Relaxed structures: P63mc MoN(10-10) on Fd-3m ZnGa2O4(100)

1 cell of MoN(10-10) on 1 of ZnGa2O4(100), with [0001] along [011]; the film is strained by +4.4% and +2.6% in the plane and −2.5% along its normal. The learned potential PET-MAD placed the film on the substrate, for up to three pairs of terminations. DFT then relaxed up to 6 Å on each side of the interface, with the rest of the substrate held and the rest of the film rigid, and the same atoms of each slab alone.

The interface (18 Ga, 24 Mo, 24 N, 36 O and 9 Zn atoms), relaxed in r2SCAN+rVV10:
111
Lattice="5.8848 0 0 0 5.8848 0 0 0 48" pbc="T T F"
O 1.43 2.676 7.293
O 4.224 3.878 7.312
Ga 5.842 3.439 7.655
Zn 2.922 2.997 8.348
O 0.058 4.543 9.402
O 5.827 1.24 9.45
O 2.95 1.308 9.574
Ga 4.431 5.833 9.599
Ga 1.42 0.058 9.653
O 2.896 4.616 9.656
Zn 0.006 2.873 10.579
O 1.605 0.027 11.586
Ga 2.963 1.48 11.611
Ga 2.927 4.418 11.63
O 4.273 5.873 11.558
O 1.61 2.937 11.708
O 4.279 2.945 11.705
Zn 5.872 0.001 12.694
O 2.942 1.605 13.606
O 2.942 4.279 13.606
Ga 1.471 2.942 13.701
Ga 4.414 2.942 13.701
O 0 1.605 13.796
O 0 4.279 13.796
Zn 2.942 0 14.741
O 1.337 2.942 15.687
O 4.548 2.942 15.687
Ga 0 1.471 15.782
Ga 0 4.414 15.782
O 1.337 0 15.877
O 4.548 0 15.877
Zn 2.942 2.942 16.822
O 0 1.337 17.767
O 0 4.548 17.767
Ga 1.471 0 17.862
Ga 4.414 0 17.862
O 2.942 1.337 17.957
O 2.942 4.548 17.957
Zn 0 2.942 18.902
O 1.605 0 19.848
O 4.279 0 19.848
Ga 2.942 1.471 19.943
Ga 2.942 4.414 19.943
O 1.605 2.942 20.038
O 4.279 2.942 20.038
Zn 0.004 0 20.957
O 2.942 1.611 21.944
O 2.941 4.274 21.944
Ga 1.476 2.942 22.028
Ga 4.408 2.943 22.002
O 0.005 1.614 22.101
O 0.006 4.272 22.101
Zn 3.035 0 23.067
Ga 5.825 1.446 24.036
O 4.543 2.943 24.037
Ga 5.826 4.44 24.036
O 1.263 2.943 24.087
O 1.351 0 24.232
O 4.631 0 24.207
Zn 2.943 2.953 25.207
Ga 1.937 0.009 26.01
O 2.975 1.478 26.457
O 2.982 4.43 26.46
N 0.416 0.024 27.283
N 0.232 2.975 27.404
Mo 4.707 1.367 28.136
Mo 4.697 4.534 28.13
Mo 1.677 1.654 28.214
Mo 1.664 4.228 28.211
N 3.111 0.016 28.775
N 3.306 2.956 28.765
N 0.196 1.496 29.69
N 0.26 4.461 29.696
Mo 4.602 3.06 30.448
Mo 4.658 5.848 30.376
Mo 1.732 0.118 30.498
Mo 1.677 2.908 30.467
N 3.23 1.513 31.269
N 3.147 4.448 31.261
N 0.123 0.019 32.109
N 0.347 2.955 32.12
Mo 1.72 1.339 32.911
Mo 4.669 1.637 32.924
Mo 4.648 4.285 32.901
Mo 1.714 4.576 32.903
N 3.065 2.959 33.69
N 3.298 5.884 33.7
N 0.213 4.423 34.545
N 0.286 1.481 34.56
Mo 4.648 2.93 35.222
Mo 1.725 5.816 35.228
Mo 4.665 0.02 35.443
Mo 1.703 3.012 35.438
N 3.149 1.474 36.126
N 3.217 4.417 36.134
N 0.337 0.004 36.993
N 0.147 2.951 36.99
Mo 4.675 1.365 37.751
Mo 1.677 1.578 37.767
Mo 1.697 4.307 37.758
Mo 4.7 4.524 37.777
N 3.105 0.003 38.499
N 3.268 2.944 38.498
N 0.214 1.478 39.641
N 0.264 4.422 39.643
Mo 1.798 2.906 39.994
Mo 4.571 5.851 39.996
Mo 1.88 0.089 40.082
Mo 4.486 3.022 40.087
N 3.23 1.496 40.762
N 3.137 4.434 40.762

The strained slab of P63mc MoN(10-10) alone (24 Mo and 24 N atoms), relaxed in r2SCAN+rVV10:
48
Lattice="5.8848 0 0 0 5.8848 0 0 0 26.88" pbc="T T F"
N 0.204 0.055 6.808
N 0.137 2.997 6.808
Mo 4.695 1.405 7.531
Mo 1.538 1.634 7.537
Mo 1.528 4.349 7.535
Mo 4.684 4.573 7.541
N 3.054 0.053 7.919
N 3.171 2.995 7.915
N 0.16 1.536 9.068
N 0.175 4.478 9.07
Mo 1.683 0.075 9.797
Mo 4.582 0.055 9.753
Mo 1.638 2.989 9.758
Mo 4.541 3.01 9.796
N 3.125 1.536 10.58
N 3.1 4.481 10.572
N 0.051 0.055 11.43
N 0.277 2.993 11.428
Mo 1.644 1.373 12.229
Mo 4.593 1.671 12.242
Mo 4.572 4.319 12.219
Mo 1.637 4.61 12.221
N 3.222 0.033 13.018
N 2.988 2.993 13.008
N 0.21 1.515 13.878
N 0.137 4.457 13.863
Mo 4.572 2.963 14.54
Mo 1.649 5.85 14.546
Mo 4.589 0.054 14.76
Mo 1.626 3.046 14.756
N 3.073 1.508 15.444
N 3.141 4.451 15.452
N 0.26 0.037 16.311
N 0.07 2.985 16.308
Mo 4.599 1.398 17.069
Mo 1.601 1.612 17.084
Mo 1.62 4.341 17.076
Mo 4.624 4.557 17.095
N 3.029 0.036 17.817
N 3.191 2.978 17.816
N 0.138 1.512 18.959
N 0.188 4.456 18.961
Mo 4.495 0 19.314
Mo 1.722 2.939 19.312
Mo 1.804 0.123 19.4
Mo 4.41 3.056 19.404
N 3.154 1.529 20.08
N 3.061 4.468 20.08

The interface (18 Ga, 24 Mo, 24 N, 36 O and 9 Zn atoms), relaxed in r2SCAN+rVV10:
111
Lattice="5.8848 0 0 0 5.8848 0 0 0 48" pbc="T T F"
O 1.43 2.676 7.292
O 4.224 3.878 7.311
Ga 5.842 3.439 7.655
Zn 2.922 2.997 8.348
O 5.827 1.24 9.45
O 0.058 4.543 9.401
O 2.95 1.308 9.574
Ga 4.431 5.833 9.598
Ga 1.42 0.058 9.652
O 2.896 4.616 9.656
Zn 0.006 2.873 10.579
O 1.605 0.027 11.586
Ga 2.963 1.48 11.611
Ga 2.927 4.418 11.629
O 4.273 5.873 11.557
O 1.61 2.937 11.708
O 4.279 2.945 11.704
Zn 5.872 0.001 12.694
O 2.942 1.605 13.605
O 2.942 4.279 13.605
Ga 1.471 2.942 13.7
Ga 4.414 2.942 13.7
O 0 1.605 13.795
O 0 4.279 13.795
Zn 2.942 0 14.741
O 1.337 2.942 15.686
O 4.548 2.942 15.686
Ga 0 1.471 15.781
Ga 0 4.414 15.781
O 1.337 0 15.876
O 4.548 0 15.876
Zn 2.942 2.942 16.821
O 0 1.337 17.767
O 0 4.548 17.767
Ga 1.471 0 17.862
Ga 4.414 0 17.862
O 2.942 1.337 17.956
O 2.942 4.548 17.956
Zn 0 2.942 18.902
O 1.605 0 19.847
O 4.279 0 19.847
Ga 2.942 1.471 19.942
Ga 2.942 4.414 19.942
O 1.605 2.942 20.037
O 4.279 2.942 20.037
Zn 0.004 5.884 20.955
O 2.939 1.61 21.943
O 2.938 4.274 21.942
Ga 1.473 2.942 22.026
Ga 4.404 2.943 22
O 0.002 1.613 22.098
O 0.003 4.271 22.099
Zn 3.029 5.884 23.063
Ga 5.818 1.444 24.032
O 4.534 2.942 24.034
Ga 5.82 4.438 24.034
O 1.258 2.942 24.086
O 1.345 -0.001 24.223
O 4.623 5.883 24.203
Zn 2.936 2.952 25.204
Ga 1.925 0.018 26.001
O 2.97 1.476 26.453
O 2.955 4.431 26.457
N 0.402 0.043 27.272
N 0.195 2.993 27.415
Mo 4.701 1.38 28.109
Mo 4.665 4.535 28.13
Mo 1.672 1.617 28.226
Mo 1.625 4.202 28.18
N 3.096 0.019 28.781
N 3.28 2.964 28.767
N 0.133 1.556 29.699
N 0.265 4.521 29.699
Mo 4.596 3.149 30.435
Mo 4.627 5.873 30.392
Mo 1.712 0.204 30.466
Mo 1.66 2.967 30.475
N 3.275 1.556 31.257
N 3.061 4.502 31.26
N 0.19 0.032 32.098
N 0.26 2.99 32.118
Mo 1.704 1.427 32.809
Mo 4.627 4.426 32.803
Mo 4.644 1.516 33.023
Mo 1.682 4.508 33.019
N 3.193 0.031 33.701
N 3.144 2.975 33.688
N 0.336 1.505 34.549
N 0.1 4.466 34.553
Mo 4.648 0.191 35.348
Mo 4.627 2.839 35.325
Mo 1.693 3.13 35.327
Mo 1.7 5.778 35.335
N 3.058 1.509 36.127
N 3.27 4.447 36.13
N 0.269 0.044 36.994
N 0.181 2.988 36.989
Mo 4.645 1.45 37.733
Mo 1.696 4.381 37.728
Mo 1.643 1.573 37.819
Mo 4.696 4.516 37.825
N 3.129 0.041 38.498
N 3.209 2.983 38.498
N 0.181 1.523 39.616
N 0.259 4.467 39.628
Mo 1.831 0.153 40.042
Mo 1.812 2.915 40.026
Mo 4.498 3.09 40.047
Mo 4.518 5.858 40.031
N 3.236 1.527 40.759
N 3.094 4.469 40.759

The strained slab of P63mc MoN(10-10) alone (24 Mo and 24 N atoms), relaxed in r2SCAN+rVV10:
48
Lattice="5.8848 0 0 0 5.8848 0 0 0 26.88" pbc="T T F"
N 0.207 0.087 6.814
N 0.121 3.032 6.812
Mo 4.711 1.403 7.513
Mo 1.509 4.338 7.517
Mo 1.559 1.611 7.552
Mo 4.658 4.552 7.558
N 3.047 0.07 7.916
N 3.172 3.014 7.935
N 0.112 1.609 9.074
N 0.217 4.546 9.077
Mo 4.587 0.089 9.775
Mo 1.677 0.181 9.782
Mo 1.645 3.021 9.777
Mo 4.554 3.125 9.796
N 3.198 1.59 10.58
N 3.013 4.541 10.576
N 0.138 0.08 11.414
N 0.213 3.024 11.433
Mo 1.649 1.463 12.13
Mo 4.572 4.462 12.124
Mo 4.589 1.552 12.345
Mo 1.627 4.544 12.34
N 3.137 0.066 13.023
N 3.089 3.011 13.01
N 0.28 1.541 13.87
N 0.045 4.502 13.874
Mo 4.572 2.875 14.647
Mo 1.638 3.166 14.649
Mo 4.593 0.227 14.669
Mo 1.644 5.814 14.657
N 3.002 1.545 15.449
N 3.214 4.483 15.451
N 0.214 0.08 16.316
N 0.125 3.023 16.31
Mo 1.641 4.417 17.049
Mo 4.589 1.485 17.054
Mo 1.587 1.609 17.14
Mo 4.641 4.551 17.146
N 3.073 0.077 17.819
N 3.154 3.018 17.819
N 0.126 1.559 18.937
N 0.204 4.503 18.949
Mo 1.757 2.951 19.348
Mo 4.462 0.009 19.352
Mo 1.775 0.189 19.363
Mo 4.443 3.126 19.369
N 3.18 1.563 20.081
N 3.038 4.504 20.08

The interface (18 Ga, 24 Mo, 24 N, 36 O and 9 Zn atoms), relaxed in r2SCAN+rVV10:
111
Lattice="5.8848 0 0 0 5.8848 0 0 0 48" pbc="T T F"
O 1.332 3.342 7.242
O 4.409 5.254 7.63
Ga 5.814 4.226 7.713
Zn 2.412 2.984 8.709
Ga 4.343 5.882 9.431
O 5.83 1.241 9.559
O 2.846 1.336 9.648
O 0.041 4.487 9.646
O 2.821 4.586 9.785
Ga 1.335 0.024 9.875
Zn 5.871 2.815 10.712
O 4.246 0.009 11.591
Ga 2.969 1.47 11.743
Ga 2.954 4.426 11.743
O 1.597 0.03 11.753
O 1.618 2.926 11.828
O 4.271 2.94 11.827
Zn 5.804 0 12.788
O 2.942 1.605 13.722
O 2.942 4.279 13.722
Ga 1.471 2.942 13.817
Ga 4.414 2.942 13.817
O 0 1.605 13.912
O 0 4.279 13.912
Zn 2.942 0 14.858
O 1.337 2.942 15.803
O 4.548 2.942 15.803
Ga 0 1.471 15.898
Ga 0 4.414 15.898
O 1.337 0 15.993
O 4.548 0 15.993
Zn 2.942 2.942 16.938
O 0 1.337 17.884
O 0 4.548 17.884
Ga 1.471 0 17.978
Ga 4.414 0 17.978
O 2.942 1.337 18.073
O 2.942 4.548 18.073
Zn 0 2.942 19.019
O 1.605 0 19.964
O 4.279 0 19.964
Ga 2.942 1.471 20.059
Ga 2.942 4.414 20.059
O 1.605 2.942 20.154
O 4.279 2.942 20.154
Zn 0.002 5.839 21.093
O 2.949 1.623 22.03
O 2.948 4.271 22.044
Ga 4.407 2.944 22.14
Ga 1.464 2.959 22.145
O 5.871 1.604 22.171
O 5.859 4.253 22.268
Zn 3.083 0.017 23.109
Ga 0.018 1.379 24.081
O 1.306 2.864 24.114
O 4.527 2.871 24.216
O 1.402 5.858 24.181
O 4.635 0.005 24.309
Ga 5.811 4.373 24.313
Zn 2.89 2.927 25.419
Ga 2.147 5.448 25.883
O 0.513 4.449 26.162
O 1.925 1.409 26.508
N 4.482 2.894 27.444
N 4.645 0.066 27.51
Mo 0.008 4.175 28.014
Mo 3.262 1.247 28.116
Mo 0.186 1.525 28.154
Mo 3.187 4.452 28.176
N 1.686 2.983 28.747
N 1.597 5.863 28.761
N 4.704 4.484 29.733
N 4.535 1.561 29.759
Mo 0.236 0.181 30.445
Mo 0.19 2.903 30.442
Mo 3.143 5.877 30.414
Mo 3.095 3.128 30.499
N 1.781 1.528 31.25
N 1.541 4.484 31.252
N 4.572 0.031 32.096
N 4.623 2.973 32.122
Mo 0.196 1.421 32.795
Mo 3.119 4.42 32.789
Mo 3.136 1.51 33.009
Mo 0.173 4.502 33.004
N 1.684 0.025 33.687
N 1.636 2.969 33.674
N 4.712 1.499 34.535
N 4.476 4.46 34.538
Mo 3.14 0.185 35.333
Mo 3.119 2.833 35.311
Mo 0.184 3.124 35.313
Mo 0.191 5.772 35.321
N 1.549 1.503 36.113
N 1.761 4.441 36.115
N 4.645 0.038 36.98
N 4.557 2.982 36.974
Mo 3.136 1.444 37.718
Mo 0.187 4.375 37.714
Mo 0.134 1.567 37.804
Mo 3.187 4.509 37.811
N 1.62 0.035 38.483
N 1.701 2.977 38.483
N 4.558 1.517 39.601
N 4.635 4.461 39.614
Mo 0.322 0.147 40.028
Mo 0.304 2.909 40.012
Mo 2.99 3.084 40.033
Mo 3.009 5.852 40.016
N 1.727 1.521 40.745
N 1.585 4.463 40.744
